Relaxed surfaces of Ir3Si5 (P21/c)

Miller indices refer to the conventional cell with roughly a = 6.4 Å, b = 14.2 Å, c = 11.6 Å, beta = 116.5°. A slab's termination, or an adsorbate's site, needn't be the most stable one. Unless it was free, the lattice is the bulk crystal's, which may come from another functional.

A (032) slab (72 Ir and 120 Si atoms), relaxed in r2SCAN:
192
Lattice="6.4268 0 0 -2.6286 42.1043 0 0 0 26.0264" pbc="T T F"
Ir 0.907 3.165 7.392
Si 0.754 5.593 7.517
Si 3.275 2.375 7.557
Si 5.079 3.937 7.576
Si 1.348 0.863 7.946
Ir 4.972 6.318 7.9
Si 3.444 8.188 8.093
Si 1.893 29.364 8.187
Si 1.933 13.883 8.513
Si 5.067 15.186 8.457
Si 4.022 32.407 8.547
Ir 1.752 31.8 8.629
Si 0.336 33.625 8.571
Si -1.49 27.873 8.689
Ir 5.439 9.221 8.766
Ir 4.032 30.107 8.792
Ir 3.412 0.384 8.93
Si 1.149 10.029 8.907
Si 4.703 11.461 8.905
Si 3.215 36.172 8.886
Si 0.102 37.941 8.871
Si 2.934 26.282 8.959
Si 1.418 17.93 9.14
Si 2.137 4.06 9.153
Ir 2.258 6.42 9.249
Ir 2.964 15.937 9.294
Ir 0.832 27.562 9.328
Si -0.093 30.322 9.282
Ir -0.264 13.327 9.408
Si 0.008 2.421 9.452
Si 0.023 7.179 9.51
Ir -2.208 38.363 9.534
Ir 1.454 39.868 9.513
Ir 2.389 11.882 9.562
Ir -0.922 17.254 9.623
Ir -1.662 34.344 9.596
Ir 0.916 35.792 9.763
Ir 4.197 3.042 9.861
Si 4.408 5.398 9.924
Si 0.683 15.544 9.908
Ir 2.999 24.057 9.945
Si 2.439 33.825 9.873
Si -0.848 40.328 9.947
Si 3.917 13.639 10.121
Si 3.754 21.581 10.089
Si 0.851 25.239 10.216
Ir 2.964 9.168 10.34
Ir 0.986 0.391 10.362
Si -1.07 23.759 10.439
Si 2.526 41.898 10.407
Ir 2.057 19.873 10.47
Si 2.094 37.798 10.499
Si 3.451 17.968 10.623
Ir -0.367 21.492 10.551
Si -1.236 36.495 10.593
Si -0.21 19.141 10.816
Ir 3.381 27.989 10.77
Si 3.334 30.576 10.939
Si 5.284 8.884 11.058
Si -0.728 27.238 11.12
Si 3.195 1.328 11.177
Ir 1.487 3.145 11.236
Si 1.744 22.42 11.173
Si 1.212 28.9 11.243
Si 1.241 5.501 11.257
Si 0.658 12.154 11.319
Ir 0.997 31.242 11.299
Si 3.241 7.14 11.435
Si -0.62 33.112 11.368
Si 3.682 25.56 11.538
Si 5.585 3.808 11.669
Si 2.711 15.339 11.677
Ir 5.538 6.462 11.849
Si -2.064 38.761 11.84
Si 1.237 40.046 11.805
Si -0.959 16.595 11.909
Si 3.663 10.754 12.041
Ir 0.434 14.671 12.063
Ir 1.579 34.008 12.081
Si 3.849 34.694 12.1
Ir 2.867 12.966 12.201
Si 1.629 9.148 12.324
Ir -0.491 25.272 12.325
Si 0.826 36.226 12.307
Si 5.111 20.798 12.52
Si 0.185 0.714 12.563
Si 1.837 18.957 12.566
Si 4.577 28.989 12.622
Ir -1.634 31.349 12.727
Ir -0.911 40.747 12.673
Ir -0.416 10.433 12.753
Si 5.173 13.034 12.834
Ir -1.524 36.719 12.916
Ir 2.233 38.133 12.905
Ir 4.275 0.065 12.951
Si 2.534 27.312 12.998
Si 2.531 32.03 13.028
Ir 3.418 17.173 13.075
Ir 2.831 21.209 13.122
Ir 0.162 22.624 13.111
Si 2.52 4.204 13.193
Ir 1.682 6.805 13.274
Ir 0.272 27.993 13.299
Ir -0.452 18.595 13.354
Si 0.487 30.353 13.404
Si 1.081 16.524 13.464
Si -0.046 38.545 13.507
Si 3.228 40.385 13.46
Si -0.363 8.09 13.703
Si 4.238 23.117 13.72
Ir -0.871 34.07 13.701
Ir 4.826 4.272 13.825
Si 1.215 24.648 13.926
Ir 3.485 25.335 13.945
Ir 0.832 2.567 13.963
Si 4.03 6.484 13.985
Si 2.225 0.643 14.117
Ir 2.154 10.776 14.177
Si 3.828 19.296 14.222
Si 0.701 20.581 14.187
Si 4.982 1.899 14.35
Si 2.108 13.43 14.357
Si 1.382 33.782 14.489
Si 4.452 10.098 14.591
Si 0.608 5.084 14.708
Si -0.742 26.23 14.658
Ir 4.068 28.1 14.727
Si 0.026 11.737 14.77
Ir -0.22 14.093 14.79
Si 4.498 15.91 14.85
Si 3.852 30.442 14.784
Si -0.635 32.104 14.907
Si 3.32 36.922 14.854
Si 2.409 8.354 14.969
Si 1.73 28.766 15.088
Si -1.153 40.202 15.21
Ir 1.684 31.354 15.256
Si -0.126 22.848 15.434
Si 1.614 41.374 15.404
Si 2.97 21.544 15.528
Ir -0.995 37.85 15.475
Si 2.539 17.444 15.619
Si -0.292 35.583 15.588
Ir 3.007 39.469 15.556
Ir 4.729 8.07 15.686
Ir 0.28 16.847 15.664
Si 4.213 34.103 15.81
Si 3.776 3.599 15.905
Si 1.311 37.762 15.938
Si 0.583 1.694 16.118
Si 3.285 11.84 16.102
Si -0.514 19.015 16.08
Ir 2.065 35.285 16.081
Ir 3.496 14.196 16.165
Si 2.625 25.517 16.153
Ir 4.149 23.551 16.263
Ir 0.299 24.999 16.43
Ir -0.44 42.088 16.404
Ir 5.304 5.356 16.464
Si 1.243 10.059 16.516
Ir 3.61 19.474 16.514
Ir 0.846 20.979 16.492
Ir 1.53 3.911 16.618
Si 1.258 14.817 16.574
Ir 4.729 1.301 16.732
Si -1.27 29.021 16.744
Ir 4.232 31.781 16.699
Ir 5.435 10.818 16.777
Si 5.556 13.178 16.873
Si 3.646 41.412 16.887
Si 2.99 5.777 17.122
Si 0.117 7.209 17.119
Ir 4.281 16.854 17.097
Si 1.85 23.171 17.14
Si 2.13 33.06 17.067
Si 4.963 21.402 17.155
Ir 1.032 29.235 17.235
Ir 2.254 8.017 17.26
Si 0.128 31.469 17.337
Ir 3.312 27.542 17.398
Si 5.759 3.355 17.514
Si 4.728 25.717 17.455
Si 1.042 26.936 17.479
Si 2.626 2.052 17.569
Si 3.171 29.979 17.839
Si 4.249 9.05 17.933
Ir 2.721 10.92 18.127
Si -0.082 16.375 18.081
Si 0.512 11.645 18.509
Si 2.614 13.301 18.451
Si 4.418 14.863 18.469
Ir 0.359 14.073 18.634

A (021) slab (48 Ir and 80 Si atoms), relaxed in r2SCAN:
128
Lattice="6.4268 0 0 2.5322 25.1107 0 0 0 25.6344" pbc="T T F"
Si 7.664 18.161 7.323
Ir 1.82 0.013 7.391
Si 4.33 20.661 7.465
Si 4.048 11.749 7.614
Ir 5.464 18.657 7.639
Si 4.261 7.515 7.841
Si 1.468 6.29 7.943
Si 7.137 9.981 7.898
Ir 5.392 13.775 8.007
Si 5.728 3.272 8.176
Ir 5.643 5.689 8.194
Ir 1.764 12.192 8.191
Si 6.431 24.644 8.209
Si 4.377 22.955 8.302
Si 3.081 14.239 8.379
Si 6.289 16.073 8.448
Ir 2.263 16.448 8.513
Si 2.253 21.577 8.485
Si 2.527 1.929 8.566
Ir 1.503 4.055 8.587
Ir 4.85 9.738 8.816
Ir 2.833 19.293 8.773
Ir 2.253 8.274 8.859
Si 3.667 4.737 9.01
Si 6.776 19.949 9.125
Si 6.352 7.803 9.237
Si 6.038 11.854 9.2
Si 4.336 17.425 9.219
Ir 6.632 22.547 9.168
Si 0.471 0.136 9.254
Ir 4.825 1.402 9.325
Si 2.693 10.522 9.561
Si 5.117 14.207 10.216
Si 1.86 12.914 10.424
Ir 2.89 23.066 10.379
Si 7.829 16.944 10.576
Si 3.736 20.551 10.65
Ir 0.901 2.061 10.715
Si 0.801 4.722 10.675
Si 7.277 24.355 10.675
Si 3.275 7.288 10.802
Ir 4.897 5.398 10.964
Ir 2.975 14.979 10.998
Si 5.135 3.053 11.114
Ir 5.492 16.425 11.071
Si 5.202 22.848 11.115
Si 3.194 1.393 11.164
Si 1.338 8.958 11.31
Si 4.743 10.503 11.264
Ir 6.057 20.651 11.297
Ir 5.473 8.26 11.385
Ir 6.15 12.466 11.544
Ir 2.059 19.02 11.602
Ir 2.377 11.072 11.83
Si 7.116 14.728 11.786
Si 3.644 24.837 11.836
Si 8.24 21.571 12.006
Si 3.452 17.164 12.131
Si 6.211 18.428 12.133
Si 3.88 12.914 12.173
Ir 2.261 5.683 12.377
Si 2.052 3.304 12.481
Si 6.416 6.398 12.586
Ir 5.912 24.653 12.603
Si 6.438 1.658 13.049
Ir 3.047 8.514 13.031
Si 4.375 4.752 13.154
Ir 4.166 2.374 13.257
Si 2.748 14.739 13.502
Si 5.507 16.004 13.504
Si 5.079 20.253 13.461
Si 7.145 11.597 13.629
Si 5.315 8.331 13.798
Si 8.27 18.439 13.848
Ir 6.582 22.095 13.804
Ir 6.9 14.147 14.033
Ir 2.809 20.702 14.091
Ir 3.486 24.907 14.25
Ir 2.902 12.516 14.337
Si 7.621 24.209 14.325
Si 4.216 22.664 14.37
Si 1.292 5.004 14.52
Si 3.233 6.663 14.47
Si 3.757 10.319 14.52
Ir 3.467 16.742 14.563
Ir 5.984 18.189 14.636
Ir 1.53 2.659 14.67
Si 3.152 0.768 14.832
Ir 5.526 5.996 14.919
Si 5.626 3.335 14.959
Si 1.682 8.813 14.959
Si 5.223 12.616 14.985
Si 7.557 16.223 15.059
Si 7.099 20.253 15.21
Ir 6.069 10.102 15.256
Si 3.842 18.96 15.418
Si 6.266 22.646 16.074
Ir 1.601 6.655 16.309
Si 0.075 0.254 16.398
Si 5.956 7.921 16.38
Si 4.623 15.742 16.415
Si 2.921 21.313 16.434
Ir 2.327 10.62 16.467
Si 2.183 13.218 16.51
Si 2.76 3.319 16.624
Ir 4.109 23.429 16.819
Ir 6.706 24.893 16.776
Ir 6.126 13.874 16.861
Ir 4.924 4.002 17.047
Si 3.9 6.128 17.069
Si 6.706 11.59 17.149
Ir 6.696 16.72 17.121
Si 2.67 17.094 17.187
Si 4.582 10.212 17.332
Si 5.878 18.928 17.255
Ir 0.784 2.367 17.441
Si 2.528 8.523 17.426
Ir 7.195 20.976 17.443
Si 0.699 4.785 17.458
Ir 3.567 19.392 17.627
Si 4.959 1.767 17.692
Si 8.249 23.187 17.736
Si 2.166 0.542 17.794
Ir 3.495 14.511 17.995
Si 4.911 21.419 18.02
Ir 4.607 8.044 18.243
Si 4.629 12.506 18.17
Si 7.722 15.006 18.312

A (12-3) slab (96 Ir and 160 Si atoms), relaxed in r2SCAN:
256
Lattice="17.5051 0 0 7.1372 16.1255 0 0 0 27.5602" pbc="T T F"
Si 15.637 5.34 7.246
Si 21.689 14.562 7.161
Ir 15.183 7.703 7.486
Si 9.547 10.752 7.486
Si 9.781 0.484 7.556
Si 8.618 4.851 7.576
Si 17.278 8.834 7.616
Si 5.531 0.642 7.723
Si 8.246 13.145 7.748
Si 13.376 6.042 7.773
Si 7.141 8.389 7.842
Ir 21.178 12.46 7.826
Ir 11.584 9.944 7.942
Si 13.948 13.182 7.925
Si 15.129 1.966 8.004
Si 14.02 9.705 8.123
Si 16.93 12.132 8.134
Ir 17.459 1.549 8.174
Ir 9.6 2.849 8.203
Si 10.651 7.921 8.184
Si 7.309 15.349 8.234
Ir 14.669 15.464 8.151
Si 10.48 13.756 8.324
Si 6.306 3.918 8.415
Ir 13.895 3.879 8.418
Ir 17.455 14.403 8.368
Si 11.897 2.724 8.546
Si 3.918 5.098 8.547
Si 18.894 5.502 8.549
Ir 6.034 6.279 8.479
Ir 7.496 10.833 8.499
Ir 4.328 2.633 8.597
Ir 18.648 10.584 8.716
Ir 10.687 16.051 8.829
Ir 22.525 15.879 8.854
Si 20.652 9.154 9.015
Si 19.212 12.941 8.982
Ir 8.848 6.826 9.139
Si 16.627 6.821 9.066
Ir 18.816 7.79 9.069
Si 2.076 1.749 9.214
Ir 16.677 4.351 9.195
Ir 12.78 7.666 9.245
Si 5.242 11.452 9.199
Ir 12.24 12.461 9.443
Si 12.698 14.912 9.402
Si 8.47 1.041 9.52
Ir 5.384 9.067 9.468
Ir 14.99 11.521 9.457
Ir 11.108 0.812 9.664
Si 21.669 13.802 9.652
Si 15.643 13.921 9.756
Si 9.704 4.561 9.857
Si 7.943 8.893 10.024
Ir 8.618 14.375 9.965
Si 13.291 0.022 10.152
Si 13.072 5.414 10.21
Si 11.128 10.275 10.156
Si 16.891 10.273 10.225
Si 17.049 2.131 10.336
Ir 7.648 3.143 10.332
Si 7.202 5.499 10.332
Si 7.372 12.422 10.291
Si 5.574 2.021 10.498
Si 14.747 3.37 10.546
Si 10.904 6.785 10.525
Si 4.91 6.927 10.48
Si 14.561 8.886 10.472
Si 3.28 3.488 10.604
Ir 2.775 5.824 10.64
Si 10.164 12.697 10.63
Si 17.98 14.808 10.644
Si 23.914 14.888 10.727
Si 18.344 4.385 10.902
Si 19.268 11.176 11.012
Si 2.459 0.064 11.125
Ir 16.745 8.115 11.146
Ir 8.938 10.723 11.129
Si 13.353 11.237 11.186
Si 16.046 5.783 11.252
Ir 19.964 13.57 11.333
Ir 15.094 1.172 11.429
Si 19.229 7.877 11.441
Ir 12.095 16.113 11.443
Si 4.723 10.217 11.455
Ir 22.748 12.643 11.503
Si 11.418 2.113 11.609
Si 12.375 13.711 11.603
Ir 11.267 4.593 11.695
Si 15.723 12.085 11.703
Ir 9.159 1.09 11.846
Ir 1.506 2.187 11.772
Ir 12.551 9.118 11.824
Si 8.421 7.222 11.876
Ir 16.016 14.354 12.073
Si 9.196 3.45 12.154
Si 6.388 3.809 12.229
Ir 6.691 8.987 12.17
Ir 14.107 4.966 12.406
Ir 6.359 6.153 12.428
Si 4.148 5.196 12.457
Si 6.951 11.269 12.541
Ir 10.186 14.18 12.467
Si 14.266 16.034 12.454
Ir 18.015 5.934 12.624
Si 20.995 15.358 12.644
Ir 4.266 2.642 12.657
Si 10.337 9.601 12.687
Ir 20.254 9.69 12.748
Ir 17.453 10.645 12.653
Si 18.02 13.136 12.7
Ir 10.578 7.227 12.841
Si 17.055 1.309 12.87
Si 20.862 12.093 13.049
Ir 23.452 15.133 13.015
Si 14.78 2.752 13.131
Si 13.042 7.055 13.136
Si 9.337 12.085 13.118
Ir 13.789 12.612 13.177
Si 16.254 8.366 13.41
Ir 12.815 1.276 13.481
Si 4.765 8.47 13.524
Si 10.61 0.221 13.609
Si 12.383 3.668 13.578
Si 18.358 3.779 13.576
Si 4.617 0.337 13.75
Si 12.535 10.644 13.656
Si 8.107 14.383 13.706
Si 16.119 5.049 13.81
Si 19.766 7.129 13.854
Si 15.338 10.868 13.904
Si 2.377 1.608 13.984
Si 8.353 1.719 13.982
Si 10.125 5.166 13.951
Si 23.108 13.042 14.036
Ir 7.921 4.11 14.08
Si 11.618 13.146 14.15
Si 5.956 2.634 14.429
Ir 14.084 8.9 14.384
Si 18.536 9.427 14.442
Si 14.831 14.457 14.424
Ir 4.421 6.379 14.545
Si 7.011 9.419 14.511
Si 3.681 4.077 14.691
Ir 17.295 14.285 14.719
Ir 7.619 11.822 14.812
Ir 16.47 2.745 14.904
Si 6.878 6.154 14.917
Si 9.852 8.376 14.86
Ir 10.42 10.867 14.907
Si 17.536 11.911 14.874
Ir 9.857 15.578 14.936
Si 20.922 10.243 15.019
Si 16.588 0.191 15.103
Si 13.607 5.478 15.106
Ir 17.687 7.332 15.093
Ir 21.514 15.359 15.132
Ir 6.629 0.42 15.154
Si 14.348 1.577 15.331
Si 11.539 1.937 15.406
Ir 21.182 12.525 15.391
Ir 11.857 7.158 15.487
Ir 11.577 4.297 15.714
Ir 15.322 12.394 15.736
Si 19.452 14.29 15.684
Ir 1.724 3.2 15.788
Ir 9.468 0.794 15.865
Si 12.15 9.427 15.858
Si 9.318 3.274 15.951
Si 15.498 7.801 15.957
Ir 5.642 4.215 16.131
Ir 15.778 5.399 16.117
Ir 5.125 8.869 16.057
Si 5.645 11.295 16.105
Si 8.644 13.635 16.119
Ir 7.909 7.942 16.227
Si 11.826 15.729 16.309
Si 18.277 5.322 16.435
Si 14.52 10.275 16.374
Ir 18.935 10.789 16.431
Ir 11.128 13.397 16.414
Si 8.605 10.336 16.548
Si 2.392 1.001 16.659
Si 3.959 6.624 16.834
Si 9.893 6.704 16.916
Si 17.709 8.815 16.93
Ir 7.593 15.688 16.921
Si 17.455 1.899 16.956
Si 5.988 2.016 17.015
Si 16.969 14.727 17.035
Si 15.162 3.366 17.062
Si 13.312 12.626 17.089
Si 22.963 14.585 17.08
Ir 13.088 2.243 17.228
Si 3.687 3.256 17.224
Si 20.671 16.013 17.229
Si 20.501 9.09 17.27
Si 10.982 11.239 17.335
Si 7.445 5.364 17.408
Si 16.745 11.237 17.404
Si 14.801 16.098 17.35
Si 19.93 12.619 17.537
Ir 19.255 7.137 17.595
Si 11.031 0.825 17.703
Si 12.23 7.591 17.805
Ir 9.627 4.574 17.896
Si 6.204 7.71 17.908
Si 12.266 4.346 18.04
Ir 15.633 9.051 18.118
Ir 12.883 9.991 18.103
Ir 22.489 12.445 18.092
Si 15.175 6.6 18.158
Si 18.66 3.638 18.347
Ir 15.092 13.846 18.316
Ir 4.059 1.035 18.365
Si 5.125 10.06 18.361
Ir 19.025 14.686 18.421
Si 7.22 12.358 18.545
Ir 9.057 13.722 18.491
Si 11.246 14.691 18.494
Si 8.661 8.571 18.578
Ir 17.186 5.461 18.731
Ir 5.348 5.633 18.706
Ir 9.225 10.928 18.845
Si 16.818 0.288 19.013
Si 8.839 2.662 19.014
Ir 16.407 2.753 18.964
Si 8.978 16.01 19.011
Ir 6.841 1.508 19.142
Si 14.429 1.468 19.145
Ir 20.376 10.679 19.061
Ir 21.839 15.233 19.081
Ir 10.418 7.109 19.192
Si 17.393 7.756 19.236
Si 3.059 6.163 19.326
Ir 11.136 2.537 19.357
Ir 3.277 3.838 19.386
Ir 13.204 6.048 19.409
Si 10.943 9.38 19.426
Si 13.853 11.807 19.437
Si 17.222 13.591 19.376
Si 5.607 3.421 19.556
Si 13.925 8.33 19.635
Ir 16.289 11.568 19.619
Ir 6.695 9.052 19.734
Si 20.732 13.123 19.718
Si 15.205 4.745 19.837
Si 19.627 8.367 19.812
Si 14.497 15.47 19.787
Si 10.595 12.678 19.944
Si 12.118 0.535 19.984
Si 10.955 4.902 20.004
Si 18.326 10.76 20.074
Ir 12.69 13.809 20.074
Si 5.098 0.047 20.314
Si 6.184 6.95 20.399

A (12-3) slab (96 Ir and 160 Si atoms), relaxed in r2SCAN:
256
Lattice="17.5051 0 0 7.1372 16.1255 0 0 0 27.5602" pbc="T T F"
Si 21.852 14.462 7.142
Si 15.645 5.348 7.246
Si 9.762 0.489 7.543
Ir 15.184 7.714 7.486
Si 9.55 10.753 7.497
Si 8.621 4.883 7.588
Si 17.275 8.848 7.62
Si 5.538 0.645 7.734
Si 8.233 13.143 7.737
Si 13.389 6.05 7.769
Si 7.14 8.401 7.824
Ir 21.144 12.416 7.835
Ir 11.589 9.954 7.946
Si 13.951 13.187 7.928
Si 15.124 1.955 8.004
Si 14.02 9.71 8.117
Si 16.926 12.136 8.14
Ir 17.458 1.553 8.176
Ir 9.596 2.866 8.195
Si 10.658 7.93 8.193
Si 7.316 15.353 8.235
Ir 14.672 15.47 8.157
Si 10.471 13.756 8.324
Si 6.311 3.91 8.427
Ir 13.9 3.882 8.421
Ir 17.447 14.412 8.373
Si 11.894 2.734 8.539
Si 3.925 5.099 8.547
Si 18.91 5.513 8.539
Ir 6.054 6.273 8.469
Ir 7.499 10.841 8.497
Ir 4.335 2.631 8.599
Ir 18.662 10.596 8.709
Ir 10.686 16.054 8.828
Ir 22.524 15.865 8.851
Si 20.665 9.169 8.958
Si 19.198 12.951 8.998
Si 16.636 6.827 9.061
Ir 18.82 7.799 9.065
Si 2.078 1.757 9.205
Ir 16.679 4.353 9.199
Ir 8.861 6.83 9.155
Ir 12.789 7.668 9.247
Si 5.239 11.451 9.192
Ir 12.235 12.461 9.443
Si 12.693 14.908 9.4
Si 8.473 1.048 9.521
Ir 5.385 9.067 9.47
Ir 14.986 11.521 9.453
Si 21.647 13.797 9.64
Ir 11.103 0.823 9.655
Si 15.636 13.925 9.759
Si 9.707 4.562 9.86
Si 7.928 8.898 10.018
Ir 8.614 14.379 9.965
Si 13.29 0.025 10.141
Si 13.072 5.413 10.209
Si 11.123 10.275 10.162
Si 16.896 10.273 10.215
Si 17.054 2.13 10.34
Ir 7.651 3.146 10.338
Si 7.209 5.502 10.337
Si 7.371 12.426 10.288
Si 5.577 2.023 10.505
Si 14.755 3.372 10.546
Si 10.91 6.797 10.533
Si 4.922 6.929 10.478
Si 14.561 8.9 10.472
Si 3.284 3.489 10.606
Ir 2.787 5.828 10.64
Si 10.158 12.697 10.631
Si 17.973 14.82 10.647
Si 23.906 14.887 10.723
Si 18.35 4.388 10.9
Si 19.268 11.175 11.013
Si 2.46 0.066 11.125
Ir 16.742 8.118 11.145
Ir 8.937 10.721 11.135
Si 16.052 5.783 11.249
Si 13.349 11.239 11.186
Ir 19.956 13.573 11.334
Ir 15.096 1.174 11.424
Si 19.235 7.879 11.434
Ir 12.096 16.114 11.442
Si 4.721 10.216 11.452
Ir 22.742 12.646 11.491
Si 11.421 2.118 11.602
Si 12.373 13.712 11.601
Ir 11.271 4.595 11.69
Si 15.723 12.085 11.699
Ir 9.165 1.089 11.848
Ir 1.509 2.187 11.773
Ir 12.546 9.118 11.823
Si 8.425 7.234 11.875
Ir 16.009 14.355 12.074
Si 9.2 3.449 12.16
Si 6.39 3.809 12.235
Ir 6.688 8.984 12.173
Ir 14.11 4.968 12.404
Ir 6.362 6.151 12.428
Si 4.152 5.196 12.46
Si 6.946 11.267 12.539
Ir 10.186 14.181 12.468
Si 14.265 16.034 12.454
Ir 18.02 5.935 12.623
Ir 17.45 10.644 12.649
Si 20.991 15.36 12.639
Ir 4.264 2.641 12.661
Si 10.333 9.6 12.693
Ir 20.254 9.69 12.748
Si 18.016 13.136 12.696
Ir 10.581 7.225 12.849
Si 17.056 1.307 12.868
Si 20.862 12.095 13.047
Ir 23.449 15.13 13.012
Si 14.783 2.754 13.128
Si 13.046 7.057 13.134
Si 9.336 12.084 13.12
Ir 13.787 12.61 13.174
Si 16.256 8.368 13.41
Ir 12.814 1.28 13.474
Si 4.763 8.475 13.529
Si 10.613 0.222 13.612
Si 12.382 3.671 13.577
Si 18.361 3.781 13.575
Si 12.535 10.644 13.656
Si 8.104 14.377 13.705
Si 4.614 0.335 13.751
Si 16.121 5.051 13.81
Si 10.122 5.165 13.949
Si 19.769 7.135 13.856
Si 15.338 10.868 13.904
Si 2.375 1.606 13.986
Si 8.353 1.715 13.983
Si 23.11 13.037 14.031
Ir 7.921 4.106 14.086
Si 11.617 13.144 14.15
Si 5.952 2.632 14.432
Ir 14.086 8.902 14.387
Si 18.537 9.428 14.441
Si 14.827 14.455 14.426
Ir 4.424 6.382 14.548
Si 7.011 9.417 14.513
Si 3.68 4.079 14.692
Ir 17.292 14.287 14.711
Ir 7.619 11.822 14.813
Ir 16.472 2.745 14.899
Si 6.882 6.152 14.921
Si 9.857 8.376 14.864
Ir 10.423 10.868 14.911
Si 17.54 11.912 14.868
Ir 9.853 15.577 14.937
Si 20.927 10.245 15.021
Si 16.584 0.19 15.101
Si 13.608 5.478 15.106
Ir 17.687 7.331 15.092
Ir 21.511 15.361 15.132
Ir 6.626 0.419 15.156
Si 14.346 1.578 15.325
Si 11.536 1.938 15.401
Ir 21.185 12.528 15.387
Ir 11.864 7.157 15.486
Ir 11.571 4.297 15.713
Ir 15.326 12.395 15.737
Si 19.448 14.278 15.685
Ir 1.721 3.2 15.787
Ir 9.464 0.791 15.87
Si 12.15 9.427 15.861
Si 9.315 3.269 15.959
Si 15.5 7.8 15.96
Ir 5.639 4.212 16.136
Ir 15.777 5.398 16.118
Ir 5.131 8.866 16.069
Si 5.647 11.296 16.108
Si 8.638 13.633 16.126
Ir 7.917 7.939 16.226
Si 11.821 15.729 16.311
Si 18.275 5.321 16.436
Si 14.524 10.273 16.374
Ir 18.936 10.791 16.425
Ir 11.13 13.394 16.416
Si 8.605 10.337 16.547
Si 2.386 0.998 16.66
Si 3.967 6.625 16.837
Si 9.9 6.692 16.913
Si 17.715 8.815 16.929
Ir 7.581 15.684 16.921
Si 17.452 1.897 16.954
Si 5.981 2.014 17.014
Si 16.963 14.715 17.027
Si 15.159 3.363 17.055
Si 13.312 12.612 17.088
Si 22.95 14.583 17.083
Ir 13.084 2.241 17.222
Si 3.681 3.257 17.221
Si 20.664 16.01 17.223
Si 20.502 9.086 17.272
Si 10.977 11.239 17.345
Si 7.445 5.362 17.419
Si 16.75 11.237 17.398
Si 14.801 16.099 17.351
Si 19.945 12.614 17.543
Ir 19.259 7.133 17.596
Si 11.029 0.824 17.7
Si 12.237 7.587 17.801
Ir 9.632 4.564 17.905
Si 6.226 7.715 17.92
Si 12.263 4.339 18.039
Ir 15.638 9.051 18.117
Ir 12.887 9.991 18.107
Ir 22.488 12.445 18.09
Si 15.18 6.604 18.16
Ir 15.084 13.844 18.313
Ir 4.057 1.033 18.361
Si 18.658 3.63 18.355
Si 5.129 10.061 18.368
Ir 19.012 14.682 18.405
Ir 9.053 13.713 18.495
Si 11.237 14.685 18.499
Si 8.675 8.561 18.562
Si 7.208 12.343 18.603
Ir 17.187 5.458 18.732
Ir 5.349 5.647 18.71
Ir 9.211 10.916 18.851
Si 16.811 0.287 19.014
Si 8.842 2.652 19.021
Ir 16.401 2.755 18.961
Si 8.963 15.999 19.021
Ir 6.836 1.505 19.139
Si 14.425 1.476 19.133
Ir 20.374 10.671 19.064
Ir 21.819 15.239 19.092
Ir 10.426 7.1 19.188
Si 17.401 7.756 19.237
Si 3.051 6.159 19.325
Ir 11.14 2.521 19.365
Ir 3.278 3.834 19.384
Ir 13.201 6.042 19.403
Si 10.947 9.376 19.42
Si 13.853 11.802 19.443
Si 17.215 13.582 19.367
Si 5.612 3.432 19.557
Si 13.922 8.325 19.632
Ir 16.284 11.558 19.615
Ir 6.729 9.096 19.725
Si 20.733 13.111 19.736
Si 15.198 4.741 19.826
Si 19.64 8.369 19.823
Si 14.484 15.462 19.791
Si 10.598 12.664 19.94
Si 12.115 0.503 19.972
Si 10.974 4.898 20.017
Si 18.323 10.759 20.063
Ir 12.689 13.798 20.074
Si 5.091 0.038 20.314
Si 6.021 7.05 20.418
